Relaxed crystal structures

Ba2WO5 (Pnma), relaxed in r2SCAN+rVV10:
{"group": "Pnma", "cell": {"a": 7.365, "b": 5.709, "c": 11.483}, "sites": [["Ba", "4c", 0.0208, 0.25, 0.2148], ["Ba", "4c", 0.3244, 0.25, 0.9159], ["W", "4c", 0.322, 0.25, 0.5665], ["O", "4a", 0, 0, 0], ["O", "4c", 0.2223, 0.25, 0.4101], ["O", "4c", 0.4759, 0.25, 0.6952], ["O", "8d", 0.1762, 0.0092, 0.6158]]}

Sr2WO5 (Pnma), relaxed in r2SCAN+rVV10:
{"group": "Pnma", "cell": {"a": 7.157, "b": 5.526, "c": 10.909}, "sites": [["Sr", "4c", 0.0219, 0.25, 0.2161], ["Sr", "4c", 0.317, 0.25, 0.9145], ["W", "4c", 0.3117, 0.25, 0.5649], ["O", "4a", 0, 0, 0], ["O", "4c", 0.2257, 0.25, 0.3959], ["O", "4c", 0.4618, 0.25, 0.7043], ["O", "8d", 0.1594, 0.0009, 0.6111]]}

Sr2MoO5 (Pnma), relaxed in r2SCAN+rVV10:
{"group": "Pnma", "cell": {"a": 7.138, "b": 5.538, "c": 10.83}, "sites": [["Sr", "4c", 0.026, 0.25, 0.2116], ["Sr", "4c", 0.3061, 0.25, 0.9141], ["Mo", "4c", 0.3068, 0.25, 0.5663], ["O", "4a", 0, 0, 0], ["O", "4c", 0.2253, 0.25, 0.3961], ["O", "4c", 0.4607, 0.25, 0.704], ["O", "8d", 0.1585, 0.0004, 0.6125]]}

Ra2WO5 (Pnma), relaxed in r2SCAN+rVV10:
{"group": "Pnma", "cell": {"a": 7.501, "b": 5.8, "c": 11.785}, "sites": [["Ra", "4c", 0.0172, 0.25, 0.2152], ["Ra", "4c", 0.3285, 0.25, 0.9169], ["W", "4c", 0.3274, 0.25, 0.567], ["O", "4a", 0, 0, 0], ["O", "4c", 0.2218, 0.25, 0.4167], ["O", "4c", 0.4817, 0.25, 0.6909], ["O", "8d", 0.1852, 0.0134, 0.6175]]}

Ca2WO5 (Pnma), relaxed in r2SCAN+rVV10:
{"group": "Pnma", "cell": {"a": 7.088, "b": 5.366, "c": 10.459}, "sites": [["Ca", "4c", 0.004, 0.25, 0.2286], ["Ca", "4c", 0.332, 0.25, 0.9188], ["W", "4c", 0.3087, 0.25, 0.5625], ["O", "4a", 0, 0, 0], ["O", "4c", 0.229, 0.25, 0.382], ["O", "4c", 0.4416, 0.25, 0.7144], ["O", "8d", 0.1457, 0.9976, 0.6029]]}
